Relaxed point defects in Ca2Nb2O7 (P21)

Each is one defect in a periodic cell, named by the atoms that it adds and removes. Nearby atoms may have rearranged, and its site needn't be the most stable one. Unless it was free, the lattice is the bulk crystal's, which may come from another functional.

O in place of one Ca atom (Ca15Nb16O57, charge -2), loosely relaxed in r2SCAN:
88
Lattice="7.6773 -5.4834 -0.0001 7.6773 5.4834 -0.0001 -1.9418 0 13.2896" pbc="T T T"
O 3.119 1.223 0.669
Ca 0.914 -0.055 0.821
O 10.716 1.248 0.8
Ca 8.632 -0.036 0.901
O 6.438 -4.344 0.969
O 6.493 1.114 0.977
O 6.942 3.844 1.247
O 6.952 -1.647 1.267
Ca 4.756 -0.485 1.361
Ca 12.393 -0.443 1.357
O 2.557 -1.473 1.517
O 10.26 -1.515 1.516
Nb 10.544 -3.187 2.187
Nb 10.515 2.395 2.322
O 8.661 -3.787 2.442
Nb 6.791 -3.146 2.384
Nb 6.756 2.353 2.375
O 4.77 -2.721 2.571
O 8.631 1.747 2.596
O 4.795 2.74 2.56
O 3.366 0.561 3.537
O 6.27 0.643 3.734
O 10.953 0.576 3.667
O 13.884 0.644 3.655
O 10.631 -2.345 4.195
O 6.789 -2.16 4.204
O 6.907 3.304 4.232
O 2.677 -2.215 4.266
O 9.256 -1.885 4.404
Ca 4.729 -3.26 4.983
Ca 4.885 2.204 5.042
Nb 2.89 -0.38 5.083
Nb 6.672 5.102 5.146
Nb 6.736 -0.503 5.162
Nb 10.475 -0.481 5.15
O 0.944 -0.233 5.256
O 4.762 -1.013 5.513
O 12.464 -1.004 5.502
O 8.551 0.17 5.479
Ca 8.638 2.458 5.553
O 6.246 -4.438 6.437
O 3.292 1.035 6.392
O 10.895 1.067 6.405
O 6.244 1.062 6.484
O 7.003 3.786 6.941
O 2.534 -1.709 6.964
O 6.933 -1.619 7
O 10.311 -1.632 7.001
O 8.606 -3.786 7.82
Ca 4.771 -0.467 7.778
Ca 12.428 -0.467 7.776
O 8.602 1.746 7.851
Nb 6.756 -3.208 8.137
O 4.774 -2.821 8.229
Nb 2.794 2.269 8.156
Nb 6.683 2.253 8.195
Nb 10.528 2.268 8.223
O 4.76 2.679 8.246
Ca 0.949 -0.561 8.294
Ca 8.628 -0.518 8.259
O 3.076 0.475 9.021
O 10.74 0.47 9.04
O 6.454 -4.988 9.054
O 6.459 0.491 9.092
O 2.349 -2.17 9.722
O 7.216 -2.192 9.674
O 10.002 -2.2 9.695
O 7.196 3.334 9.673
O 4.781 -1.022 10.733
O 8.617 0.042 10.674
O 0.944 0.068 10.669
O 4.765 4.467 10.724
Nb -1.016 -0.404 10.91
Nb 2.903 -0.372 10.965
Nb 6.672 -0.42 10.954
Nb 10.57 -0.384 10.979
O 3.183 1.254 11.74
Ca 8.677 -3.179 11.762
O 10.829 1.236 11.779
Ca 8.67 2.297 11.899
O 6.435 -4.393 12.021
O 6.463 1.08 12.058
O 6.927 3.867 12.333
Ca 4.777 -2.784 12.436
O 6.938 -1.631 12.362
Ca 4.793 2.694 12.431
O 2.668 -1.491 12.499
O 10.335 -1.507 12.5

O in place of one Ca atom (Ca15Nb16O57, charge -4), loosely relaxed in r2SCAN:
88
Lattice="7.6773 -5.4834 -0.0001 7.6773 5.4834 -0.0001 -1.9418 0 13.2896" pbc="T T T"
Ca 8.61 -0.068 0.771
O 3.095 1.193 0.833
O 10.802 1.219 0.799
O 6.456 -4.391 0.927
Ca 0.946 -0.082 0.864
O 6.447 1.076 0.955
O 6.917 -1.665 1.226
O 6.974 3.777 1.244
Ca 4.707 -0.489 1.43
Ca 12.448 -0.49 1.392
O 10.269 -1.524 1.465
O 2.544 -1.546 1.566
Nb 6.728 -3.169 2.33
Nb 10.516 -3.123 2.313
Nb 10.513 2.295 2.332
Nb 6.732 2.277 2.362
O 8.633 -3.763 2.515
O 8.634 1.686 2.523
O 4.784 -2.685 2.637
O 4.79 2.809 2.632
O 3.406 0.55 3.564
O 11.065 0.567 3.603
O 13.889 0.594 3.599
O 6.201 0.611 3.701
O 6.995 -2.194 4.128
O 10.294 -2.259 4.225
O 6.979 3.212 4.222
O 2.638 -2.295 4.284
Ca 4.815 -3.298 5.021
O 0.977 -0.041 5.014
O 8.639 0.032 5.03
Nb 2.907 -0.493 5.06
Nb 10.548 -0.489 5.129
Ca 4.806 2.19 5.054
Nb 6.714 5.006 5.112
Nb 6.75 -0.506 5.195
O 12.471 -1.021 5.427
Ca 8.611 -3.212 5.535
O 4.796 -1.037 5.465
Ca 8.637 2.312 5.61
O 6.387 -4.472 6.319
O 3.187 1.025 6.317
O 10.889 1.048 6.356
O 6.358 1.006 6.479
O 7.135 -1.818 6.649
O 10.177 -1.695 6.79
O 7.12 3.877 6.819
O 2.496 -1.659 6.895
O 8.625 -3.671 7.818
Ca 4.678 -0.398 7.777
Ca 12.583 -0.297 7.755
O 4.781 2.82 7.845
O 8.594 1.779 7.892
O 4.786 -2.801 8.024
Nb 6.728 2.3 8.244
Nb 10.54 2.263 8.236
Nb 2.859 2.42 8.188
Ca 0.982 -0.446 8.288
Nb 6.851 -2.874 8.397
O 6.497 -0.994 8.84
O 3.078 0.617 9.02
O 6.416 -4.744 9.112
O 10.943 0.602 9.08
O 6.043 1.178 9.537
O 7.205 3.639 9.503
O 2.406 -2.085 9.671
O 10.281 -2.088 9.708
O 7.568 -2.57 10.134
O 0.974 0.128 10.684
O 8.672 0.092 10.671
O 4.748 -1.004 10.832
Nb 6.784 -0.491 10.78
O 4.831 4.543 10.769
Nb -0.971 -0.283 10.917
Nb 2.931 -0.332 11.014
Nb 10.591 -0.33 10.968
O 3.191 1.302 11.787
O 10.847 1.313 11.753
Ca 8.654 2.259 11.938
Ca 8.689 -3.155 12.006
O 6.578 1.035 12.049
O 6.488 -4.366 12.151
Ca 4.927 2.659 12.322
O 6.989 3.899 12.287
Ca 4.813 -2.747 12.416
O 6.879 -1.571 12.357
O 2.606 -1.439 12.532
O 10.378 -1.431 12.51

O in place of one Ca atom (Ca15Nb16O57, charge +1, atomic moments summing to 0.9 μB), loosely relaxed in r2SCAN:
88
Lattice="7.6773 -5.4834 -0.0001 7.6773 5.4834 -0.0001 -1.9418 0 13.2896" pbc="T T T"
Ca 0.963 0.036 0.852
Ca 8.628 -0.041 0.914
O 3.118 1.195 0.859
O 6.459 1.183 0.887
O 10.743 1.274 0.859
O 6.445 -4.315 0.979
O 6.951 3.878 1.217
O 6.9 -1.588 1.28
O 10.33 -1.441 1.467
Ca 4.728 -0.429 1.452
O 2.544 -1.459 1.557
Ca 12.415 -0.332 1.67
Nb 10.519 -3.09 2.226
Nb 6.713 2.383 2.306
Nb 10.476 2.414 2.346
Nb 6.739 -3.093 2.357
O 8.635 -3.673 2.558
O 8.596 1.774 2.621
O 4.765 -2.674 2.659
O 4.792 2.836 2.652
O 3.39 0.595 3.586
O 6.201 0.576 3.605
O 11.034 0.586 3.643
O 13.856 0.58 3.624
O 10.312 -2.234 4.246
O 6.909 3.277 4.22
O 2.633 -2.249 4.328
O 6.93 -2.24 4.261
Ca 4.786 -3.287 4.975
Nb 2.897 -0.436 5.038
Ca 4.788 2.216 4.978
Nb 6.666 -0.464 5.085
Nb 10.541 -0.536 5.068
O 0.948 -0.038 5.141
Nb 6.69 5.021 5.098
O 8.623 -0.055 5.17
Ca 8.551 2.276 5.45
Ca 8.618 -3.183 5.506
O 4.773 -1.031 5.506
O 12.448 -1.011 5.501
O 3.211 1.053 6.342
O 6.336 -4.446 6.385
O 6.358 1.041 6.355
O 10.909 1.094 6.431
O 7.055 -1.695 6.892
O 10.171 -1.676 6.88
O 7.071 3.781 6.873
O 2.49 -1.649 6.956
O 8.61 -3.743 7.789
Ca 12.489 -0.475 7.762
Ca 4.812 -0.396 7.784
O 8.644 1.708 7.791
Nb 10.542 2.282 8.008
O 4.767 -2.75 8.122
O 4.792 2.666 8.064
Nb 6.717 -3.186 8.184
Ca 0.88 -0.499 8.242
Nb 2.85 2.267 8.17
Nb 6.73 2.271 8.21
Ca 8.598 -0.548 8.282
O 3.082 0.522 9.02
O 6.434 -4.946 9.053
O 6.498 0.548 9.064
O 10.835 0.525 9.068
O 7.115 -2.073 9.606
O 10.125 -2.069 9.566
O 7.191 3.374 9.62
O 2.402 -2.183 9.725
O 0.974 0.05 10.585
O 4.738 -0.836 10.737
O 8.67 -0.036 10.694
Nb 2.793 -0.621 10.814
Nb 10.643 -0.332 10.791
O 4.799 4.451 10.778
Nb 6.725 -0.467 11.012
Nb -0.955 -0.293 10.966
O 3.149 1.477 11.684
O 10.814 1.118 11.879
Ca 8.672 2.226 12.007
O 2.141 2.346 11.974
O 6.309 -4.388 12.055
O 6.587 1.094 12.069
O 7.048 3.939 12.333
O 10.363 -1.94 12.39
O 6.782 -1.608 12.417
Ca 5.057 2.725 12.418
Ca 4.745 -2.767 12.464
O 2.647 -1.433 12.487

O in place of one Ca atom (Ca15Nb16O57, charge -1, atomic moments summing to 0.8 μB), loosely relaxed in r2SCAN:
88
Lattice="7.6773 -5.4834 -0.0001 7.6773 5.4834 -0.0001 -1.9418 0 13.2896" pbc="T T T"
O 3.124 1.17 0.599
Ca 0.892 -0.09 0.819
O 10.713 1.231 0.82
Ca 8.639 -0.054 0.906
O 6.445 -4.361 0.973
O 6.473 1.11 0.981
O 6.967 -1.662 1.288
O 6.915 3.829 1.263
Ca 4.782 -0.529 1.387
Ca 12.375 -0.455 1.404
O 10.249 -1.569 1.541
O 2.561 -1.487 1.522
Nb 2.896 2.209 2.114
Nb 10.511 2.386 2.329
O 8.685 -3.81 2.441
Nb 6.803 -3.174 2.385
Nb 6.75 2.334 2.384
O 4.778 -2.743 2.584
O 8.623 1.749 2.608
O 4.761 2.743 2.615
O 3.377 0.544 3.513
O 10.957 0.502 3.659
O 6.254 0.635 3.722
O 13.88 0.636 3.659
O 10.502 -2.436 4.226
O 6.831 -2.173 4.224
O 6.895 3.308 4.238
O 2.685 -2.228 4.276
O 9.274 -1.961 4.382
Ca 4.769 -3.227 4.965
Ca 4.904 2.211 5.04
Nb 2.895 -0.389 5.07
Nb 6.736 -0.494 5.162
O 0.948 -0.214 5.238
Nb 6.681 5.103 5.155
Nb 10.519 -0.39 5.259
O 8.569 0.179 5.407
O 4.769 -0.996 5.501
O 12.449 -1.012 5.511
Ca 8.621 2.478 5.557
O 6.221 -4.443 6.434
O 3.294 1.051 6.359
O 10.923 1.099 6.389
O 6.269 1.067 6.472
O 7.012 3.799 6.941
O 2.535 -1.695 6.977
O 6.939 -1.609 6.986
O 10.273 -1.618 6.95
O 8.603 -3.768 7.767
Ca 4.772 -0.451 7.778
Ca 12.464 -0.472 7.831
O 8.616 1.751 7.831
Nb 6.751 -3.193 8.133
Nb 2.79 2.257 8.144
O 4.769 -2.807 8.23
Nb 6.686 2.257 8.195
O 4.757 2.678 8.199
Ca 0.938 -0.535 8.3
Ca 8.618 -0.515 8.29
Nb 10.517 2.307 8.276
O 3.061 0.493 9.009
O 10.736 0.488 9.019
O 6.478 -4.97 9.056
O 6.463 0.503 9.089
O 7.213 -2.183 9.664
O 10.014 -2.178 9.655
O 7.189 3.337 9.667
O 2.334 -2.157 9.758
O 4.774 -1.001 10.727
O 8.617 0.043 10.678
O 0.945 0.07 10.671
O 4.765 4.484 10.701
Nb -1.013 -0.394 10.916
Nb 2.902 -0.352 10.989
Nb 6.665 -0.4 10.96
Nb 10.574 -0.368 10.984
Ca 8.663 -3.159 11.723
O 3.173 1.286 11.73
O 10.83 1.256 11.772
Ca 8.671 2.307 11.925
O 6.438 -4.392 12.031
O 6.464 1.088 12.074
O 6.915 3.869 12.335
Ca 4.784 -2.78 12.442
O 6.933 -1.621 12.36
Ca 4.787 2.703 12.435
O 2.682 -1.473 12.517
O 10.335 -1.489 12.5

O in place of one Ca atom (Ca15Nb16O57, charge -3, atomic moments summing to 0.9 μB), loosely relaxed in r2SCAN:
88
Lattice="7.6773 -5.4834 -0.0001 7.6773 5.4834 -0.0001 -1.9418 0 13.2896" pbc="T T T"
Ca 8.615 -0.017 0.823
O 3.109 1.242 0.802
O 10.762 1.258 0.796
O 6.458 -4.367 0.927
Ca 0.943 -0.05 0.871
O 6.465 1.122 0.959
O 6.932 -1.638 1.186
O 6.964 3.826 1.266
Ca 4.727 -0.457 1.379
Ca 12.417 -0.448 1.384
O 2.569 -1.497 1.542
O 10.251 -1.489 1.496
Nb 6.73 -3.123 2.309
Nb 10.51 -3.108 2.302
Nb 10.507 2.357 2.332
Nb 6.722 2.323 2.373
O 8.636 -3.745 2.515
O 4.792 -2.665 2.621
O 8.632 1.735 2.551
O 4.786 2.833 2.637
O 3.376 0.585 3.59
O 11.071 0.582 3.596
O 13.913 0.643 3.642
O 6.192 0.643 3.697
O 7.019 -2.144 4.094
O 10.302 -2.234 4.235
O 6.976 3.259 4.237
O 2.652 -2.265 4.275
Ca 4.81 -3.271 5.017
Ca 4.791 2.205 5.043
Nb 2.92 -0.461 5.101
Nb 10.55 -0.468 5.102
O 0.97 -0.034 5.098
O 8.641 0.033 5.055
Nb 6.709 5.032 5.123
Nb 6.736 -0.479 5.175
O 12.475 -1.009 5.434
Ca 8.618 -3.18 5.508
O 4.795 -1.019 5.479
Ca 8.642 2.329 5.579
O 3.219 1.037 6.344
O 6.366 -4.444 6.373
O 10.907 1.054 6.358
O 6.354 1.021 6.468
O 7.039 -1.833 6.625
O 10.201 -1.699 6.82
O 2.505 -1.687 6.897
O 7.091 3.855 6.858
Ca 12.497 -0.347 7.727
O 8.626 -3.721 7.773
Ca 4.837 -0.437 7.887
O 8.6 1.762 7.861
O 4.766 2.829 7.959
O 4.804 -2.815 8.06
Nb 6.782 -3.064 8.247
Nb 10.488 2.239 8.221
Nb 6.728 2.315 8.232
Nb 2.834 2.413 8.201
Ca 0.982 -0.487 8.29
O 6.488 -4.965 9.008
O 6.933 -1.199 8.954
O 3.095 0.581 9.001
O 10.915 0.582 9.082
O 6.041 0.992 9.362
O 7.259 3.478 9.61
O 2.407 -2.11 9.666
O 10.152 -2.145 9.756
O 7.229 -2.879 10.134
O 4.784 -1.014 10.722
O 0.986 0.117 10.682
O 8.651 0.103 10.746
O 4.821 4.541 10.754
Nb 6.745 -0.366 10.875
Nb -0.972 -0.306 10.92
Nb 2.95 -0.321 10.969
Nb 10.584 -0.328 10.962
O 3.217 1.292 11.774
O 10.851 1.303 11.758
Ca 8.724 -3.155 11.936
Ca 8.687 2.322 11.927
O 6.496 1.132 12.028
O 6.487 -4.381 12.139
O 6.98 3.912 12.31
Ca 4.831 -2.747 12.367
O 6.922 -1.522 12.354
Ca 4.852 2.748 12.383
O 2.663 -1.441 12.492
O 10.392 -1.441 12.51

O in place of one Ca atom (Ca15Nb16O57, charge -5, atomic moments summing to 0.9 μB), loosely relaxed in r2SCAN:
88
Lattice="7.6773 -5.4834 -0.0001 7.6773 5.4834 -0.0001 -1.9418 0 13.2896" pbc="T T T"
Ca 8.612 -0.074 0.784
O 3.11 1.192 0.83
O 10.794 1.217 0.794
O 6.455 -4.394 0.925
Ca 0.939 -0.067 0.853
O 6.445 1.074 0.948
O 6.911 -1.659 1.233
O 6.988 3.773 1.236
Ca 4.697 -0.485 1.429
Ca 12.458 -0.478 1.408
O 10.273 -1.518 1.482
O 2.529 -1.544 1.556
Nb 10.513 -3.121 2.33
Nb 10.508 2.301 2.33
Nb 6.733 -3.16 2.353
Nb 6.731 2.273 2.361
O 8.639 -3.774 2.481
O 8.632 1.669 2.513
O 4.766 -2.68 2.615
O 4.808 2.819 2.62
O 3.408 0.54 3.562
O 11.08 0.578 3.601
O 13.886 0.579 3.587
O 6.193 0.626 3.702
O 6.988 -2.238 4.122
O 10.32 -2.297 4.223
O 7.005 3.213 4.216
O 2.605 -2.297 4.274
Ca 4.816 -3.298 5.007
O 0.974 -0.016 5.025
O 8.65 -0.022 4.984
Ca 4.8 2.193 5.041
Nb 2.908 -0.499 5.066
Nb 10.538 -0.479 5.118
Nb 6.714 5.003 5.11
Nb 6.743 -0.5 5.196
O 12.493 -1.03 5.438
Ca 8.614 -3.199 5.539
O 4.77 -1.045 5.47
Ca 8.63 2.272 5.612
O 6.388 -4.462 6.315
O 3.181 1.045 6.326
O 10.894 1.083 6.372
O 6.352 1.053 6.512
O 7.128 -1.81 6.659
O 10.179 -1.686 6.797
O 7.134 3.881 6.82
O 2.493 -1.653 6.891
Ca 12.582 -0.282 7.731
O 8.62 -3.67 7.827
Ca 4.678 -0.395 7.765
O 8.6 1.788 7.916
O 4.773 2.853 7.885
O 4.796 -2.791 8.04
Nb 10.542 2.25 8.219
Nb 6.716 2.291 8.228
Nb 2.855 2.428 8.184
Ca 0.987 -0.451 8.279
Nb 6.847 -2.867 8.395
O 6.498 -0.982 8.846
O 3.086 0.617 9.02
O 6.408 -4.741 9.113
O 10.946 0.597 9.082
O 7.204 3.652 9.495
O 6.057 1.186 9.554
O 2.42 -2.072 9.657
O 10.259 -2.092 9.718
O 7.556 -2.566 10.141
O 0.976 0.133 10.685
O 8.67 0.093 10.679
O 4.754 -1.01 10.845
Nb 6.785 -0.495 10.788
O 4.825 4.534 10.779
Nb -0.967 -0.296 10.901
Nb 2.934 -0.342 11.004
Nb 10.593 -0.338 10.969
O 10.846 1.311 11.747
O 3.199 1.296 11.774
Ca 8.652 2.251 11.941
Ca 8.694 -3.166 12.007
O 6.486 -4.372 12.134
O 6.577 1.03 12.063
Ca 4.929 2.655 12.333
O 6.991 3.891 12.279
Ca 4.814 -2.76 12.436
O 6.887 -1.576 12.368
O 2.6 -1.445 12.527
O 10.376 -1.433 12.515

O in place of one Nb atom (Ca16Nb15O57, charge +1), loosely relaxed in r2SCAN:
88
Lattice="7.6773 -5.4834 -0.0001 7.6773 5.4834 -0.0001 -1.9418 0 13.2896" pbc="T T T"
O 10.701 1.233 0.776
O 3.224 1.593 0.777
O 6.503 -4.298 0.913
Ca 8.595 0.037 0.895
O 6.394 1.215 0.935
Ca 0.958 0.065 0.975
O 6.974 3.921 1.212
O 10.388 -1.8 1.267
O 7.022 -1.574 1.286
Ca 12.479 -0.356 1.397
O 2.623 -1.389 1.482
Ca 4.797 -0.409 1.621
O 10.708 -2.975 1.751
Nb 6.844 -3.121 2.348
Nb 6.717 2.443 2.315
Nb 10.521 2.453 2.25
O 8.625 1.83 2.541
O 4.763 -2.694 2.602
O 8.549 -3.745 2.741
O 4.854 3.025 2.725
O 11.059 0.519 3.441
O 3.409 0.477 3.644
O 6.18 0.586 3.595
O 13.882 0.58 3.651
O 6.875 -2.182 4.243
O 2.665 -2.313 4.27
O 6.9 3.208 4.27
Ca 4.832 -3.232 4.914
Ca 4.701 2.168 4.907
Nb 10.579 -0.238 5.045
Nb 2.893 -0.522 5.059
Nb 6.671 -0.419 5.077
O 8.636 0.022 5.087
Nb 6.617 4.963 5.097
O 10.228 -2.236 5.245
O 0.919 -0.227 5.203
Ca 8.361 -3.421 5.384
O 4.802 -1.051 5.522
O 12.413 -1.019 5.495
Ca 8.603 2.375 5.56
O 10.92 1.117 6.298
O 6.332 -4.45 6.369
O 3.241 0.961 6.415
O 6.34 1.047 6.364
O 10.159 -1.802 6.672
O 7.056 -1.719 6.926
O 7.013 3.771 6.946
O 2.518 -1.751 7.001
O 8.624 -3.816 7.743
Ca 4.791 -0.517 7.759
Ca 12.517 -0.481 7.822
O 8.609 1.693 7.812
O 4.75 2.654 8.097
Nb 6.721 -3.211 8.2
O 4.775 -2.849 8.22
Nb 2.853 2.068 8.194
Nb 6.7 2.26 8.209
Ca 0.913 -0.583 8.333
Ca 8.598 -0.564 8.302
Nb 10.49 2.299 8.301
O 10.73 0.433 8.918
O 6.453 0.473 9.03
O 6.514 -4.98 9.052
O 3.097 0.424 9.051
O 10.06 -2.148 9.508
O 7.23 -2.185 9.679
O 7.164 3.306 9.676
O 2.328 -2.173 9.778
O 8.621 0.056 10.645
O 12.475 -0.922 10.672
O 0.959 0.06 10.664
O 4.766 -0.959 10.753
Nb 10.599 -0.29 10.936
Nb -0.993 -0.335 10.992
Nb 6.654 -0.327 10.959
Nb 2.894 -0.353 11.088
Ca 8.67 -3.025 11.669
O 3.115 1.336 11.732
O 10.857 1.341 11.685
Ca 8.674 2.341 11.944
O 6.451 1.163 12.047
O 6.545 -4.312 12.083
O 6.942 -1.533 12.356
O 10.358 -1.42 12.436
Ca 4.768 2.777 12.391
O 6.933 3.928 12.367
Ca 4.815 -2.728 12.456
O 2.677 -1.419 12.607

O in place of one Nb atom (Ca16Nb15O57, charge +3, atomic moments summing to 1.7 μB), loosely relaxed in r2SCAN:
88
Lattice="7.6773 -5.4834 -0.0001 7.6773 5.4834 -0.0001 -1.9418 0 13.2896" pbc="T T T"
O 3.191 1.352 0.598
O 10.629 -1.975 0.74
O 10.733 1.204 0.817
Ca 0.984 -0.051 0.863
Ca 8.607 0.049 0.85
O 6.632 -4.255 0.976
O 6.344 1.235 0.965
O 6.986 3.896 1.248
O 6.978 -1.497 1.31
O 10.791 -3.078 1.404
O 2.641 -1.458 1.471
Ca 12.573 -0.283 1.468
Ca 4.764 -0.382 1.596
Nb 6.795 2.408 2.338
Nb 10.529 2.415 2.282
O 8.541 -3.834 2.442
Nb 6.765 -2.974 2.403
O 8.637 1.787 2.549
O 4.801 -2.685 2.619
O 4.876 3.146 2.857
O 11.077 0.515 3.45
O 3.398 0.518 3.627
O 6.19 0.584 3.603
O 13.872 0.621 3.654
O 7.025 -2.215 4.245
O 6.831 3.212 4.247
O 2.682 -2.321 4.263
Ca 4.842 -3.227 4.991
Nb 2.89 -0.498 5.034
Ca 4.7 2.164 5
Nb 6.69 -0.398 5.097
Nb 10.581 -0.241 5.057
O 8.643 0.041 5.095
Nb 6.606 5.004 5.097
O 10.233 -2.244 5.216
O 0.911 -0.224 5.151
O 4.822 -1.041 5.475
O 12.414 -1.003 5.512
Ca 8.394 -3.416 5.587
Ca 8.594 2.407 5.567
O 10.924 1.103 6.326
O 6.353 -4.456 6.381
O 3.194 0.94 6.415
O 6.356 1.029 6.368
O 10.133 -1.84 6.652
O 7.042 -1.739 6.939
O 7.025 3.756 6.923
O 2.522 -1.754 6.991
Ca 4.788 -0.516 7.746
O 8.614 -3.812 7.845
Ca 12.49 -0.489 7.83
O 8.607 1.689 7.814
O 4.752 2.633 8.053
O 4.767 -2.84 8.22
Nb 2.862 2.068 8.231
Nb 6.708 2.271 8.208
Nb 6.698 -3.204 8.252
Ca 0.912 -0.582 8.326
Ca 8.596 -0.563 8.318
Nb 10.477 2.309 8.301
O 10.729 0.448 8.972
O 6.459 0.477 9.042
O 6.477 -4.989 9.051
O 3.114 0.415 9.063
O 10.069 -2.145 9.53
O 7.209 -2.163 9.713
O 7.151 3.323 9.665
O 2.322 -2.179 9.787
O 12.443 -0.939 10.696
O 8.626 0.038 10.685
O 0.95 0.055 10.656
O 4.765 -0.957 10.764
Nb -0.999 -0.346 10.963
Nb 6.63 -0.31 10.959
Nb 10.596 -0.254 10.952
Nb 2.881 -0.359 11.098
Ca 8.654 -3.032 11.58
O 3.105 1.334 11.725
O 10.861 1.337 11.771
O 6.521 -4.326 12.045
Ca 8.676 2.353 11.974
O 6.455 1.17 12.062
O 6.911 3.911 12.349
Ca 4.847 -2.715 12.444
O 6.919 -1.521 12.378
Ca 4.758 2.756 12.4
O 10.392 -1.419 12.492
O 2.684 -1.418 12.623

O in place of one Nb atom (Ca16Nb15O57, charge -1), loosely relaxed in r2SCAN:
88
Lattice="7.6773 -5.4834 -0.0001 7.6773 5.4834 -0.0001 -1.9418 0 13.2896" pbc="T T T"
O 3.23 1.536 0.725
O 10.715 1.169 0.808
O 6.485 -4.322 0.929
Ca 0.982 0.029 0.934
Ca 8.615 -0.021 0.92
O 6.439 1.169 0.925
O 10.41 -1.851 1.233
O 7.044 3.878 1.21
O 7.028 -1.619 1.328
O 2.629 -1.477 1.449
Ca 12.496 -0.38 1.484
Ca 4.815 -0.454 1.613
O 10.742 -3.022 1.711
Nb 6.773 2.398 2.314
Nb 10.547 2.391 2.292
Nb 6.87 -3.183 2.401
O 4.767 -2.715 2.627
O 8.647 1.747 2.569
O 4.916 2.976 2.632
O 8.559 -3.855 2.663
O 3.467 0.384 3.572
O 11.028 0.548 3.557
O 13.833 0.544 3.629
O 6.212 0.558 3.601
O 6.942 3.227 4.243
O 2.625 -2.298 4.261
O 6.909 -2.238 4.287
O 10.269 -2.17 4.309
Ca 4.633 2.192 4.791
Ca 4.754 -3.316 4.961
Nb 2.892 -0.496 5.048
Nb 10.53 -0.503 5.042
Nb 6.653 -0.451 5.109
O 0.924 -0.117 5.146
Nb 6.653 4.992 5.108
O 8.591 -0.029 5.205
Ca 8.647 -3.252 5.442
O 4.783 -1.089 5.542
O 12.451 -1.065 5.508
Ca 8.627 2.293 5.529
O 3.19 1.047 6.316
O 6.341 -4.447 6.374
O 6.275 1.055 6.366
O 10.912 1.054 6.41
O 2.489 -1.725 6.94
O 7.064 3.773 6.92
O 7.059 -1.689 6.951
O 10.189 -1.688 6.971
O 8.611 -3.785 7.784
Ca 4.755 -0.436 7.766
Ca 12.405 -0.438 7.76
O 8.598 1.694 7.812
Nb 6.722 -3.192 8.186
O 4.783 -2.792 8.186
Nb 2.823 2.286 8.209
Nb 6.708 2.291 8.189
Nb 10.512 2.273 8.199
O 4.769 2.686 8.188
Ca 0.959 -0.543 8.306
Ca 8.636 -0.541 8.328
O 6.455 -4.979 9.037
O 3.077 0.491 9
O 10.741 0.488 9.047
O 6.464 0.501 9.051
O 7.217 -2.179 9.693
O 10.028 -2.173 9.713
O 2.357 -2.15 9.693
O 7.181 3.341 9.658
O 0.947 0.099 10.644
O 4.778 -0.959 10.73
O 12.459 -0.928 10.734
O 8.62 0.062 10.702
Nb -1.002 -0.327 10.956
Nb 2.898 -0.336 10.996
Nb 6.653 -0.324 10.955
Nb 10.595 -0.279 11.008
Ca 8.68 -3.024 11.657
O 3.141 1.323 11.716
O 10.833 1.354 11.768
Ca 8.684 2.353 11.991
O 6.517 -4.314 12.067
O 6.46 1.156 12.068
O 6.952 3.931 12.335
O 6.921 -1.54 12.363
Ca 4.777 2.767 12.399
Ca 4.798 -2.717 12.49
O 2.675 -1.406 12.539
O 10.375 -1.417 12.518

O in place of one Nb atom (Ca16Nb15O57, charge -3), loosely relaxed in r2SCAN:
88
Lattice="7.6773 -5.4834 -0.0001 7.6773 5.4834 -0.0001 -1.9418 0 13.2896" pbc="T T T"
O 3.111 1.238 0.719
O 10.711 1.34 0.69
Ca 0.969 -0.006 0.832
O 6.52 -4.327 0.947
Ca 8.658 -0.025 0.86
O 6.554 1.15 0.972
O 6.932 -1.615 1.266
Ca 4.791 -0.404 1.27
O 7.013 3.856 1.271
O 10.33 -1.496 1.361
Ca 12.447 -0.395 1.379
O 2.618 -1.407 1.542
Nb 10.588 -3.082 2.207
Nb 10.535 2.411 2.241
Nb 6.799 -3.129 2.379
Nb 6.818 2.371 2.397
O 8.696 -3.675 2.492
O 4.789 -2.78 2.612
O 8.707 1.707 2.587
O 4.85 2.799 2.573
O 11.224 0.371 3.365
O 6.321 -4.851 3.614
O 6.25 0.662 3.673
O 3.298 0.765 3.694
O 10.126 -0.425 3.899
O 10.382 -1.914 4.051
O 2.65 -2.207 4.241
O 6.984 -2.205 4.231
O 7.117 3.266 4.228
Ca 4.71 -3.402 4.946
Ca 4.735 2.28 4.979
Nb 2.854 -0.426 5.145
Nb 6.671 5.022 5.12
Nb 6.657 -0.453 5.152
O 0.985 0.059 5.279
O 12.618 -1.048 5.439
O 4.743 -1.097 5.516
Ca 8.808 2.114 5.509
Ca 8.8 -2.909 5.571
O 8.398 -0.135 5.645
O 6.284 -4.433 6.423
O 3.271 1.082 6.408
O 6.154 1.092 6.456
O 10.94 1.339 6.528
O 7.103 3.753 6.929
O 6.928 -1.77 6.979
O 2.51 -1.607 6.98
O 10.197 -1.799 7.083
Ca 12.219 -0.43 7.547
Ca 4.75 -0.479 7.771
O 8.605 -3.808 7.854
O 8.59 1.734 7.859
Nb 6.693 -3.266 8.225
Ca 8.599 -0.524 8.187
Nb 10.544 2.243 8.186
Nb 6.685 2.289 8.159
Ca 0.948 -0.578 8.324
Nb 2.835 2.276 8.327
O 4.762 2.751 8.3
O 4.78 -2.761 8.406
O 6.369 -5.07 9.024
O 6.455 0.474 9.048
O 3.096 0.437 9.052
O 10.729 0.458 9.059
O 7.229 -2.209 9.707
O 2.301 -2.128 9.747
O 7.181 3.304 9.696
O 9.997 -2.231 9.847
O 0.916 0.089 10.671
O 8.615 0.057 10.676
O 4.773 -1.013 10.761
O 4.753 4.458 10.801
Nb 6.668 -0.41 10.919
Nb 6.642 5.068 10.915
Nb 2.881 -0.421 10.966
Nb 10.564 -0.371 11.004
Ca 8.662 2.325 11.75
Ca 8.68 -3.175 11.817
O 3.156 1.203 11.801
O 10.836 1.258 11.78
O 6.439 -4.386 12.015
O 6.445 1.094 12.014
O 6.924 -1.613 12.35
Ca 4.79 -2.774 12.427
Ca 4.777 2.692 12.442
O 6.942 3.878 12.351
O 2.657 -1.522 12.516
O 10.35 -1.484 12.539
